Relaxed structures from a DFT study of the etch step (*O)3SiF + HF(g) + HF(g) → (*O)2SiF2 + *OH + HF(g) (HF breaking the Si-O back bond, with a second HF as the proton's relay) on α-cristobalite SiO2(101) with 4.9 single silanols per nm²

They can include metastable forms and reference structures, such as a clean host or a free molecule. Learned potentials proposed many of the starting structures, and made any amorphous part.

A slab (F3H17O63Si32), relaxed in r2SCAN+rVV10 with the first 40 atoms held:
115
Lattice="12.8567 0 0 -2.0524 12.6918 0 0 0 25" pbc="T T F"
H 7.08 2.814 6
H 3.353 5.987 6
H -0.375 9.16 6
H 8.755 12.333 6
H 1.73 0.184 6.474
H 10.859 3.357 6.474
H 7.132 6.53 6.474
H 3.405 9.703 6.474
O 5.86 1.102 7.332
O 2.133 4.275 7.332
O 11.262 7.448 7.332
O 7.535 10.621 7.332
Si 6.589 2.542 7.355
Si 2.862 5.715 7.355
Si -0.866 8.888 7.355
Si 8.264 12.061 7.355
Si 2.254 0.295 7.843
O 9.267 0.518 7.774
Si 11.383 3.467 7.843
O 5.539 3.691 7.774
Si 7.656 6.64 7.843
O 1.812 6.864 7.774
Si 3.929 9.813 7.843
O 10.941 10.037 7.774
O 0 2.816 7.898
O 9.129 5.989 7.898
O 5.402 9.162 7.898
O 1.675 12.335 7.898
Si 5.232 0.017 8.345
O 2.383 1.84 8.29
Si 1.505 3.19 8.345
O 11.512 5.013 8.29
Si 10.634 6.363 8.345
O 7.785 8.186 8.29
Si 6.907 9.536 8.345
O 4.058 11.358 8.29
O 7.806 2.577 8.414
O 4.078 5.75 8.414
O 0.351 8.923 8.414
O 9.481 12.096 8.414
Si 9.108 1.723 8.848
Si 1.645 8.067 8.844
Si 10.778 11.236 8.85
O 10.41 2.675 8.864
Si 5.376 4.892 8.855
O 6.679 5.848 8.864
O 2.955 9.015 8.867
O -0.772 12.189 8.864
O 5.278 0.635 9.836
O 1.523 3.834 9.824
O 10.709 6.995 9.818
O 6.911 10.131 9.855
O 1.399 7.501 10.333
O 10.561 10.652 10.336
O 8.927 1.158 10.351
O 5.176 4.33 10.358
O 9.23 5.345 11.227
Si 4.637 0.359 11.285
O 0.194 2.12 11.279
Si 0.917 3.567 11.295
Si 10.056 6.738 11.264
Si 6.347 9.862 11.342
O 1.83 11.622 11.256
O 5.547 8.455 11.36
O 9.058 7.963 11.572
O 3.61 1.54 11.651
O -0.124 4.736 11.676
O 5.322 11.057 11.746
Si 1.943 7.642 11.843
Si -1.737 10.821 11.846
Si 9.485 1.376 11.858
Si 5.707 4.466 11.883
O 3.414 6.981 11.93
O 10.94 0.72 12.038
O 7.192 3.86 12.022
O -0.264 10.164 11.956
O -1.59 12.378 12.241
O 9.585 2.93 12.267
O 5.802 6.021 12.343
O 2.117 9.191 12.3
Si 1.251 10.561 12.336
O 5.821 0.373 12.4
Si 12.483 1.064 12.376
O 2.125 3.603 12.37
Si 8.718 4.291 12.351
O 11.204 6.719 12.394
Si 4.913 7.359 12.366
O 7.523 9.878 12.445
Si 5.137 12.302 12.742
O 8.442 0.594 12.825
Si 3.395 2.695 12.772
O 4.706 3.641 12.845
Si -0.331 5.881 12.814
O 0.947 6.873 12.841
Si 8.865 9.023 12.78
O 10.116 10.046 12.842
O 8.944 4.906 13.833
O 1.384 11.279 13.791
O 12.581 1.679 13.867
O 4.923 7.945 13.902
H 8.777 5.842 14.002
O 8.714 8.155 14.131
H 0.596 1.876 14.229
O 3.029 2.007 14.197
H 4.16 8.465 14.204
F 4.961 11.716 14.228
O -0.472 5.27 14.297
H 3.347 1.112 14.354
H 11.574 4.799 14.511
H 1.726 10.736 14.511
H 8.075 8.431 14.814
H 4.032 10.576 14.924
H 5.988 8.347 14.971
F 3.434 9.882 15.152
F 6.602 8.698 15.622

A slab (F3H17O63Si32), relaxed in r2SCAN+rVV10 with the first 40 atoms held:
115
Lattice="12.8567 0 0 -2.0524 12.6918 0 0 0 25" pbc="T T F"
H 7.08 2.814 6
H 3.353 5.987 6
H -0.375 9.16 6
H 8.755 12.333 6
H 1.73 0.184 6.474
H 10.859 3.357 6.474
H 7.132 6.53 6.474
H 3.405 9.703 6.474
O 5.86 1.102 7.332
O 2.133 4.275 7.332
O 11.262 7.448 7.332
O 7.535 10.621 7.332
Si 6.589 2.542 7.355
Si 2.862 5.715 7.355
Si -0.866 8.888 7.355
Si 8.264 12.061 7.355
Si 2.254 0.295 7.843
O 9.267 0.518 7.774
Si 11.383 3.467 7.843
O 5.539 3.691 7.774
Si 7.656 6.64 7.843
O 1.812 6.864 7.774
Si 3.929 9.813 7.843
O 10.941 10.037 7.774
O 0 2.816 7.898
O 9.129 5.989 7.898
O 5.402 9.162 7.898
O 1.675 12.335 7.898
Si 5.232 0.017 8.345
O 2.383 1.84 8.29
Si 1.505 3.19 8.345
O 11.512 5.013 8.29
Si 10.634 6.363 8.345
O 7.785 8.186 8.29
Si 6.907 9.536 8.345
O 4.058 11.358 8.29
O 7.806 2.577 8.414
O 4.078 5.75 8.414
O 0.351 8.923 8.414
O 9.481 12.096 8.414
Si 9.109 1.723 8.847
Si 1.645 8.063 8.848
O 10.409 2.677 8.863
Si 5.377 4.893 8.857
O 6.679 5.849 8.863
O 2.953 9.015 8.867
Si 10.779 11.237 8.853
O -0.774 12.191 8.863
O 5.263 0.635 9.836
O 1.542 3.838 9.82
O 10.679 7.015 9.814
O 6.897 10.145 9.847
O 8.94 1.154 10.35
O 1.404 7.467 10.327
O 10.568 10.666 10.346
O 5.197 4.334 10.364
O 0.147 2.13 11.225
O 9.193 5.361 11.198
Si 10 6.766 11.249
Si 4.604 0.384 11.285
Si 0.89 3.567 11.265
Si 6.305 9.909 11.329
O 1.779 11.659 11.278
O 5.494 8.509 11.365
O 3.59 1.591 11.623
O -0.158 4.744 11.612
O 8.997 7.98 11.578
O 5.299 11.126 11.71
Si 9.462 1.403 11.863
Si 5.68 4.517 11.903
Si 1.913 7.64 11.851
Si 11.095 10.843 11.869
O 3.384 6.991 11.998
O -0.292 10.203 12.026
O 10.917 0.767 12.112
O 7.162 3.919 12.121
O 9.571 2.968 12.229
O 2.074 9.197 12.243
O 5.773 6.076 12.327
O -1.624 12.405 12.262
O 5.783 0.421 12.402
Si 12.474 1.102 12.369
O 2.057 3.602 12.386
Si 8.704 4.326 12.35
O 11.155 6.748 12.378
Si 4.883 7.417 12.394
O 7.483 9.931 12.427
Si 1.24 10.578 12.369
Si 5.098 12.343 12.74
O 8.399 0.649 12.825
Si 3.362 2.725 12.76
O 4.649 3.7 12.843
Si -0.394 5.876 12.75
O 0.887 6.861 12.828
Si 8.807 9.058 12.78
O 10.064 10.073 12.843
O -0.165 1.794 13.827
O 8.92 5.027 13.805
O 1.453 11.225 13.837
O 4.824 8.037 13.905
H 0.73 1.736 14.19
O 2.994 2.019 14.179
H 9.816 4.982 14.167
O -0.762 5.167 14.167
H 8.718 7.346 14.22
O 8.572 8.298 14.183
F 4.928 11.744 14.21
H 5.605 8.414 14.35
H 3.429 1.189 14.402
H -0.369 4.308 14.357
H 1.96 10.666 14.45
H 3.655 8.863 14.643
F 3.064 9.426 15.145
H 5.704 10.519 15.15
F 6.198 9.768 15.407

A slab (F3H17O63Si32), relaxed in r2SCAN+rVV10 with the first 40 atoms held:
115
Lattice="12.8567 0 0 -2.0524 12.6918 0 0 0 25" pbc="T T F"
H 7.08 2.814 6
H 3.353 5.987 6
H -0.375 9.16 6
H 8.755 12.333 6
H 1.73 0.184 6.474
H 10.859 3.357 6.474
H 7.132 6.53 6.474
H 3.405 9.703 6.474
O 5.86 1.102 7.332
O 2.133 4.275 7.332
O 11.262 7.448 7.332
O 7.535 10.621 7.332
Si 6.589 2.542 7.355
Si 2.862 5.715 7.355
Si -0.866 8.888 7.355
Si 8.264 12.061 7.355
Si 2.254 0.295 7.843
O 9.267 0.518 7.774
Si 11.383 3.467 7.843
O 5.539 3.691 7.774
Si 7.656 6.64 7.843
O 1.812 6.864 7.774
Si 3.929 9.813 7.843
O 10.941 10.037 7.774
O 0 2.816 7.898
O 9.129 5.989 7.898
O 5.402 9.162 7.898
O 1.675 12.335 7.898
Si 5.232 0.017 8.345
O 2.383 1.84 8.29
Si 1.505 3.19 8.345
O 11.512 5.013 8.29
Si 10.634 6.363 8.345
O 7.785 8.186 8.29
Si 6.907 9.536 8.345
O 4.058 11.358 8.29
O 7.806 2.577 8.414
O 4.078 5.75 8.414
O 0.351 8.923 8.414
O 9.481 12.096 8.414
Si 1.643 8.062 8.849
Si 10.78 11.238 8.848
Si 9.108 1.723 8.851
O 10.41 2.677 8.863
Si 5.377 4.893 8.858
O 6.681 5.847 8.862
O 2.952 9.013 8.867
O -0.773 12.191 8.865
O 5.262 0.636 9.835
O 1.544 3.837 9.82
O 10.694 7.017 9.812
O 6.907 10.121 9.858
O 1.37 7.483 10.329
O 10.568 10.666 10.343
O 8.942 1.17 10.361
O 5.195 4.329 10.361
O 0.167 2.107 11.217
O 9.242 5.314 11.173
Si 10.032 6.725 11.242
Si 4.631 0.368 11.293
Si 0.903 3.548 11.265
Si 6.304 9.885 11.34
O 1.825 11.628 11.281
O 5.501 8.491 11.391
O 3.594 1.554 11.646
O -0.156 4.712 11.624
O 8.997 7.917 11.583
O 5.329 11.119 11.715
Si 1.932 7.61 11.84
Si 9.46 1.389 11.882
Si 5.683 4.517 11.898
O 3.396 6.948 11.892
Si -1.738 10.841 11.855
O -0.271 10.197 12.001
O 10.926 0.76 12.105
O 7.172 3.92 12.096
O 9.57 2.95 12.282
Si 8.71 4.315 12.34
O 5.775 6.066 12.335
O 2.08 9.162 12.277
O -1.619 12.392 12.277
O 5.811 0.412 12.4
Si 12.48 1.094 12.367
O 2.071 3.583 12.381
O 11.181 6.734 12.375
Si 4.858 7.402 12.419
O 7.503 9.884 12.437
Si 1.264 10.549 12.355
Si 8.844 9.04 12.728
O 8.415 0.622 12.844
Si 3.377 2.709 12.764
O 4.668 3.676 12.838
Si -0.372 5.853 12.755
O 0.916 6.825 12.828
O 10.097 10.043 12.827
Si 5.109 12.31 12.778
O -0.158 1.792 13.822
O 8.913 5.082 13.772
O 1.425 11.227 13.827
O 4.67 7.96 13.901
H 8.663 7.275 14.123
H 0.74 1.745 14.179
O 2.999 2.029 14.194
H 9.797 5.004 14.16
O -0.753 5.161 14.178
O 8.717 8.243 14.166
F 4.911 11.705 14.216
H 3.462 1.223 14.444
H -0.375 4.296 14.369
H 5.27 8.438 14.495
H 1.886 10.72 14.499
H 8.534 8.838 15.533
F 5.852 9.337 15.834
H 6.759 9.349 16.126
F 8.273 9.248 16.375

A slab (F3H17O63Si32), relaxed in r2SCAN+rVV10 with the first 40 atoms held:
115
Lattice="12.8567 0 0 -2.0524 12.6918 0 0 0 25" pbc="T T F"
H 7.08 2.814 6
H 3.353 5.987 6
H -0.375 9.16 6
H 8.755 12.333 6
H 1.73 0.184 6.474
H 10.859 3.357 6.474
H 7.132 6.53 6.474
H 3.405 9.703 6.474
O 5.86 1.102 7.332
O 2.133 4.275 7.332
O 11.262 7.448 7.332
O 7.535 10.621 7.332
Si 6.589 2.542 7.355
Si 2.862 5.715 7.355
Si -0.866 8.888 7.355
Si 8.264 12.061 7.355
Si 2.254 0.295 7.843
O 9.267 0.518 7.774
Si 11.383 3.467 7.843
O 5.539 3.691 7.774
Si 7.656 6.64 7.843
O 1.812 6.864 7.774
Si 3.929 9.813 7.843
O 10.941 10.037 7.774
O 0 2.816 7.898
O 9.129 5.989 7.898
O 5.402 9.162 7.898
O 1.675 12.335 7.898
Si 5.232 0.017 8.345
O 2.383 1.84 8.29
Si 1.505 3.19 8.345
O 11.512 5.013 8.29
Si 10.634 6.363 8.345
O 7.785 8.186 8.29
Si 6.907 9.536 8.345
O 4.058 11.358 8.29
O 7.806 2.577 8.414
O 4.078 5.75 8.414
O 0.351 8.923 8.414
O 9.481 12.096 8.414
Si 9.108 1.723 8.847
Si 5.373 4.891 8.848
O 10.409 2.677 8.865
O 6.68 5.842 8.865
Si 1.651 8.064 8.85
O 2.951 9.025 8.864
Si 10.778 11.236 8.851
O -0.773 12.189 8.865
O 5.25 0.649 9.829
O 1.532 3.841 9.82
O 10.687 6.983 9.832
O 6.906 10.175 9.833
O 5.143 4.293 10.329
O 1.475 7.476 10.342
O 10.565 10.656 10.343
O 8.938 1.154 10.351
Si 4.625 0.405 11.291
O 0.199 2.121 11.258
Si 0.919 3.571 11.284
O 9.271 5.322 11.284
Si 10.07 6.728 11.297
O 5.581 8.454 11.292
Si 6.331 9.881 11.311
O 1.82 11.67 11.308
O 9.053 7.934 11.633
O 3.609 1.59 11.672
O -0.133 4.736 11.658
O 5.286 11.05 11.742
Si 5.715 4.459 11.832
Si 9.49 1.361 11.86
O 7.183 3.794 11.925
Si 2.005 7.655 11.862
Si -1.738 10.824 11.856
O 3.479 7.027 12.041
O -0.268 10.168 11.985
O 10.954 0.728 12.055
O 5.869 6.014 12.228
O 9.578 2.91 12.291
Si 8.676 4.254 12.34
O 2.12 9.218 12.262
O -1.589 12.38 12.256
O 5.843 0.438 12.367
Si 12.499 1.075 12.369
O 2.107 3.62 12.377
O 11.234 6.732 12.416
Si 5.016 7.38 12.377
O 7.529 9.936 12.39
Si 1.252 10.572 12.351
Si 5.12 12.306 12.72
O 8.459 0.556 12.82
Si 3.4 2.752 12.789
O 4.718 3.687 12.844
Si -0.292 5.883 12.801
O 0.971 6.888 12.83
Si 8.832 9.058 12.776
O 10.111 10.047 12.854
O -0.22 1.727 13.849
O 8.746 4.97 13.798
O 1.41 11.263 13.818
O 5.138 7.983 13.873
H 0.672 1.816 14.21
O 3.034 2.118 14.235
H 6.022 8.104 14.238
O 8.489 8.354 14.199
F 4.86 11.803 14.226
O -0.404 5.243 14.278
H 11.991 4.407 14.376
H 8.857 7.477 14.355
H 8.309 4.481 14.506
H 1.228 10.719 14.588
H 3.677 1.538 14.657
H 5.976 0.196 15.041
H 6.574 2.336 15.227
F 7.184 3.046 15.177
F 5.564 0.975 15.387

A slab (F2H16O63Si32), relaxed in r2SCAN+rVV10 with the first 40 atoms held:
113
Lattice="12.8567 0 0 -2.0524 12.6918 0 0 0 25" pbc="T T F"
H 7.08 2.814 6
H 3.353 5.987 6
H -0.375 9.16 6
H 8.755 12.333 6
H 1.73 0.184 6.474
H 10.859 3.357 6.474
H 7.132 6.53 6.474
H 3.405 9.703 6.474
O 5.86 1.102 7.332
O 2.133 4.275 7.332
O 11.262 7.448 7.332
O 7.535 10.621 7.332
Si 6.589 2.542 7.355
Si 2.862 5.715 7.355
Si -0.866 8.888 7.355
Si 8.264 12.061 7.355
Si 2.254 0.295 7.843
O 9.267 0.518 7.774
Si 11.383 3.467 7.843
O 5.539 3.691 7.774
Si 7.656 6.64 7.843
O 1.812 6.864 7.774
Si 3.929 9.813 7.843
O 10.941 10.037 7.774
O 0 2.816 7.898
O 9.129 5.989 7.898
O 5.402 9.162 7.898
O 1.675 12.335 7.898
Si 5.232 0.017 8.345
O 2.383 1.84 8.29
Si 1.505 3.19 8.345
O 11.512 5.013 8.29
Si 10.634 6.363 8.345
O 7.785 8.186 8.29
Si 6.907 9.536 8.345
O 4.058 11.358 8.29
O 7.806 2.577 8.414
O 4.078 5.75 8.414
O 0.351 8.923 8.414
O 9.481 12.096 8.414
Si 10.778 11.238 8.849
Si 9.107 1.719 8.85
O 10.407 2.677 8.861
Si 5.378 4.891 8.856
O 6.681 5.844 8.862
Si 1.649 8.066 8.852
O 2.954 9.018 8.866
O -0.772 12.189 8.866
O 5.261 0.635 9.838
O 1.532 3.836 9.82
O 10.666 7.013 9.819
O 6.899 10.169 9.829
O 10.559 10.664 10.341
O 8.937 1.146 10.351
O 5.193 4.312 10.356
O 1.435 7.513 10.355
O 0.089 2.155 11.227
O 9.136 5.414 11.222
O 5.661 8.304 11.243
Si 4.594 0.42 11.282
Si 0.859 3.578 11.257
Si 9.983 6.794 11.259
Si 6.25 9.821 11.263
O 1.833 11.66 11.344
O 3.482 1.569 11.54
O -0.17 4.775 11.589
O 9.003 8.025 11.592
O 5.041 10.866 11.554
Si 9.443 1.426 11.86
Si 5.673 4.433 11.9
Si 1.941 7.667 11.885
Si 11.064 10.866 11.864
O 3.422 7.058 12.039
O -0.32 10.221 12.034
O 10.881 0.759 12.146
O 9.617 3.007 12.149
O 7.165 3.84 12.098
O -1.644 12.429 12.244
Si 8.692 4.318 12.333
O 2.04 9.221 12.344
H 4.467 10.595 12.279
O 5.708 0.601 12.434
Si 12.437 1.117 12.372
O 2.022 3.604 12.385
O 5.75 5.962 12.393
O 11.147 6.766 12.386
Si 4.97 7.371 12.381
O 7.416 9.975 12.378
Si 1.206 10.603 12.393
Si 3.307 2.677 12.714
Si -0.394 5.893 12.74
O 4.637 3.587 12.81
O 0.897 6.867 12.831
Si 8.74 9.128 12.751
O 10.02 10.12 12.847
O 8.366 0.771 12.864
Si 6.917 0.528 13.473
O -0.176 1.797 13.833
O 8.892 4.964 13.815
O 5.035 8.123 13.815
O 1.361 11.329 13.848
O 2.923 1.946 14.12
H 0.737 1.761 14.154
H 9.788 4.912 14.173
O -0.747 5.174 14.157
H 5.904 8.299 14.194
O 8.41 8.4 14.166
F 4.825 11.822 14.203
H 3.351 1.108 14.322
H -0.361 4.308 14.326
H 8.748 7.511 14.309
F 6.64 1.601 14.59
H 1.342 10.776 14.632

A slab (F2H16O63Si32), relaxed in r2SCAN+rVV10 with the first 40 atoms held:
113
Lattice="12.8567 0 0 -2.0524 12.6918 0 0 0 25" pbc="T T F"
H 7.08 2.814 6
H 3.353 5.987 6
H -0.375 9.16 6
H 8.755 12.333 6
H 1.73 0.184 6.474
H 10.859 3.357 6.474
H 7.132 6.53 6.474
H 3.405 9.703 6.474
O 5.86 1.102 7.332
O 2.133 4.275 7.332
O 11.262 7.448 7.332
O 7.535 10.621 7.332
Si 6.589 2.542 7.355
Si 2.862 5.715 7.355
Si -0.866 8.888 7.355
Si 8.264 12.061 7.355
Si 2.254 0.295 7.843
O 9.267 0.518 7.774
Si 11.383 3.467 7.843
O 5.539 3.691 7.774
Si 7.656 6.64 7.843
O 1.812 6.864 7.774
Si 3.929 9.813 7.843
O 10.941 10.037 7.774
O 0 2.816 7.898
O 9.129 5.989 7.898
O 5.402 9.162 7.898
O 1.675 12.335 7.898
Si 5.232 0.017 8.345
O 2.383 1.84 8.29
Si 1.505 3.19 8.345
O 11.512 5.013 8.29
Si 10.634 6.363 8.345
O 7.785 8.186 8.29
Si 6.907 9.536 8.345
O 4.058 11.358 8.29
O 7.806 2.577 8.414
O 4.078 5.75 8.414
O 0.351 8.923 8.414
O 9.481 12.096 8.414
Si 9.109 1.722 8.842
O 10.409 2.678 8.859
Si 5.377 4.891 8.852
O 6.677 5.849 8.861
Si 1.648 8.059 8.856
O 2.95 9.02 8.866
Si 10.77 11.237 8.851
O -0.772 12.181 8.866
O 1.563 3.865 9.804
O 10.709 7.044 9.801
O 6.893 10.159 9.843
O 5.257 0.584 9.867
O 8.96 1.151 10.344
O 5.206 4.283 10.341
O 1.456 7.444 10.338
O 10.463 10.7 10.341
O 9.12 5.479 11.148
O 0.24 2.114 11.202
Si 0.93 3.576 11.25
Si 10.014 6.82 11.228
Si 4.575 0.338 11.31
O 5.489 8.518 11.335
Si 6.3 9.918 11.324
O 1.718 11.626 11.288
O 3.598 1.583 11.63
O -0.165 4.707 11.598
O 9.058 8.062 11.57
O 5.346 11.156 11.748
Si 9.535 1.519 11.803
Si 11.027 10.856 11.848
Si 5.72 4.492 11.865
Si 1.919 7.623 11.882
O -0.392 10.145 11.885
O 9.719 3.11 12.021
O 10.965 0.838 12.105
O 7.21 3.903 12.083
O 3.41 7.058 12.111
O 5.803 6.059 12.222
Si 8.74 4.373 12.268
O 1.936 9.178 12.283
Si 1.097 10.547 12.338
O -1.611 12.403 12.263
Si 12.53 1.124 12.355
O 2.107 3.646 12.358
O 11.158 6.728 12.367
Si 4.952 7.421 12.412
O 7.469 9.939 12.433
O 5.675 0.284 12.518
Si 3.392 2.742 12.744
Si -0.4 5.838 12.733
O 8.425 0.941 12.829
O 4.702 3.683 12.833
O 0.897 6.792 12.827
Si 8.794 9.095 12.785
O 10.03 10.131 12.892
Si 4.583 11.778 13.009
F 3.639 10.627 13.573
H 8.662 0.887 13.757
O -0.101 1.831 13.808
O 8.985 4.997 13.756
O 1.029 11.208 13.827
O 5.114 7.977 13.921
H 0.808 1.81 14.145
H 9.902 4.972 14.068
O -0.794 5.119 14.143
O 2.987 2.06 14.171
O 8.49 8.304 14.169
H -0.434 4.238 14.301
H 8.8 7.395 14.252
H 6.008 8.085 14.265
H 3.367 1.198 14.369
H 1.731 10.918 14.415
F 5.362 12.06 14.356
